Relaxed surfaces of CoZrF6 (R-3)

Miller indices refer to the conventional cell with roughly a = 5.2 Å, c = 14.2 Å. A slab's termination, or an adsorbate's site, needn't be the most stable one. Unless it was free, the lattice is the bulk crystal's, which may come from another functional.

A (01-12) slab (6 Co, 36 F and 6 Zr atoms), relaxed in r2SCAN+rVV10:
48
Lattice="5.5535 0 0 0 10.3416 0 0 0 26.3242" pbc="T T F"
F 0.141 0.535 7.537
F 0.141 5.705 7.537
F 4.739 3.331 8.919
F 1.994 3.949 8.87
F 4.739 8.502 8.919
F 1.994 9.12 8.87
Zr 0.298 4.982 9.294
Zr 0.298 10.153 9.294
Co 3.085 2.418 9.51
Co 3.085 7.589 9.51
F 4.143 0.8 9.838
F 1.427 1.444 9.795
F 4.143 5.971 9.838
F 1.427 6.615 9.795
F 3.323 3.298 11.286
F 0.523 4.474 11.281
F 3.323 8.468 11.286
F 0.523 9.645 11.28
F 2.444 0.968 12.622
F 5.214 1.637 12.645
F 2.444 6.139 12.621
F 5.214 6.808 12.645
Co 0.739 0 13.162
Zr 3.516 2.585 13.162
Co 0.739 5.171 13.162
Zr 3.516 7.756 13.162
F 1.817 3.533 13.679
F 4.588 4.203 13.703
F 1.817 8.704 13.679
F 4.588 9.373 13.703
F 0.955 0.696 15.044
F 3.709 1.873 15.038
F 0.955 5.867 15.044
F 3.709 7.044 15.038
F 0.051 3.727 16.529
F 2.888 4.371 16.486
F 0.051 8.897 16.529
F 2.888 9.542 16.486
Co 3.947 2.752 16.814
Co 3.947 7.923 16.814
Zr 1.18 0.189 17.03
Zr 1.18 5.36 17.03
F 2.292 1.84 17.406
F 2.292 7.011 17.406
F 5.038 1.221 17.454
F 5.038 6.392 17.454
F 1.337 4.636 18.788
F 1.337 9.807 18.787

A (10-11) slab (8 Co, 48 F and 8 Zr atoms), relaxed in r2SCAN+rVV10 with the first 34 atoms held:
64
Lattice="5.5535 0 0 0.739 9.1526 0 0 0 32.0661" pbc="T T F"
Co 5.553 2.921 11.767
Co 3.146 7.498 11.767
F 3.845 3.874 12.267
F 1.438 8.451 12.267
F 1.068 4.26 12.836
F 4.215 8.836 12.836
F 5.371 1.75 13.401
F 2.964 6.326 13.401
Zr 2.777 4.382 13.9
Zr 5.923 8.958 13.9
F 2.59 2.437 14.398
F 5.736 7.014 14.398
F 4.485 4.504 14.964
F 2.078 9.08 14.964
F 4.116 0.313 15.532
F 1.708 4.89 15.532
Co 2.407 1.266 16.033
Co 5.553 5.843 16.033
F 0.699 2.219 16.534
F 3.845 6.796 16.534
F 3.476 2.605 17.103
F 1.068 7.181 17.103
F 2.225 0.095 17.668
F 5.371 4.671 17.668
Zr 5.184 2.727 18.166
Zr 2.777 7.303 18.166
F 4.997 0.782 18.665
F 2.59 5.359 18.665
F 1.339 2.849 19.23
F 4.485 7.425 19.23
F 4.116 3.235 19.799
F 1.708 7.811 19.799
Co 2.407 4.188 20.3
Co 5.553 8.764 20.3
F 0.632 5.12 7.823
F 3.83 0.98 8.039
Co 6.012 8.92 8.387
F 1.052 1.185 8.555
F 4.847 7.367 8.555
F 1.721 7.536 8.745
F 2.775 3.531 9.233
Zr 0.517 5.972 9.519
Zr 2.722 1.658 9.653
F 5.647 4.115 10.185
F 3.373 8.87 10.295
F 4.531 1.611 10.579
F 2.088 6.065 10.767
F 4.847 6.599 11.041
F 1.706 1.992 11.342
F 0.701 5.117 20.724
F 3.114 0.51 21.025
F 0.319 1.044 21.299
F 3.43 5.498 21.487
F 5.327 7.391 21.771
F 2.313 2.994 21.881
Zr 5.238 5.451 22.414
Zr 1.89 1.137 22.548
F 5.186 3.578 22.834
F 1.426 8.725 23.321
F 1.355 5.924 23.511
F 3.853 8.894 23.511
Co 2.687 7.342 23.679
F 4.131 6.129 24.027
F 1.775 1.989 24.243

A (01-12) slab (10 Co, 60 F and 10 Zr atoms), relaxed in r2SCAN+rVV10 with the first 28 atoms held:
80
Lattice="5.5535 0 0 0 10.3416 0 0 0 33.8761" pbc="T T F"
F 1.807 3.532 13.662
F 4.584 4.219 13.666
F 1.807 8.703 13.662
F 4.584 9.39 13.666
F 3.703 1.898 15.048
F 3.703 7.069 15.048
F 0.922 0.687 15.052
F 0.922 5.858 15.052
F 0.04 3.537 16.435
F 2.817 4.224 16.438
F 0.04 8.708 16.435
F 2.817 9.395 16.438
Zr 1.108 0 16.938
Co 3.885 2.585 16.938
Zr 1.108 5.171 16.938
Co 3.885 7.756 16.938
F 4.954 0.947 17.438
F 2.177 1.634 17.442
F 4.954 6.117 17.438
F 2.177 6.805 17.442
F 4.068 3.273 18.828
F 1.295 4.484 18.824
F 4.068 8.443 18.828
F 1.295 9.654 18.824
F 3.186 0.951 20.211
F 0.409 1.639 20.214
F 3.186 6.122 20.211
F 0.409 6.81 20.214
F 0.142 0.516 7.51
F 0.139 5.69 7.52
F 4.729 3.312 8.905
F 1.985 3.93 8.859
F 4.73 8.483 8.911
F 1.984 9.096 8.854
Zr 0.287 4.963 9.277
Zr 0.29 10.136 9.269
Co 3.076 2.402 9.509
Co 3.074 7.571 9.509
F 4.135 0.779 9.818
F 1.417 1.426 9.781
F 4.132 5.95 9.82
F 1.417 6.591 9.798
F 3.312 3.271 11.285
F 0.501 4.451 11.262
F 3.311 8.436 11.287
F 0.523 9.636 11.256
F 2.444 0.963 12.641
F 5.213 1.639 12.648
F 5.203 6.796 12.646
F 2.452 6.118 12.666
Co 0.734 5.166 13.13
Co 0.734 10.34 13.13
Zr 3.516 2.589 13.176
Zr 3.516 7.757 13.179
Co 1.483 0.005 20.746
Zr 4.254 2.581 20.7
Co 1.483 5.173 20.747
Zr 4.255 7.755 20.697
F 2.557 3.532 21.228
F 5.326 4.208 21.236
F 2.567 8.716 21.23
F 5.319 9.394 21.21
F 1.716 0.72 22.615
F 4.458 1.9 22.591
F 1.694 5.876 22.62
F 4.459 7.077 22.589
F 0.8 3.745 24.095
F 3.635 4.392 24.058
F 0.8 8.921 24.078
F 3.638 9.563 24.056
Co 4.694 2.769 24.367
Co 4.697 7.941 24.368
Zr 1.93 0.208 24.6
Zr 1.927 5.376 24.607
F 0.232 1.241 25.017
F 3.041 1.859 24.971
F 0.233 6.417 25.022
F 3.041 7.03 24.965
F 2.075 4.655 26.366
F 2.078 9.822 26.356
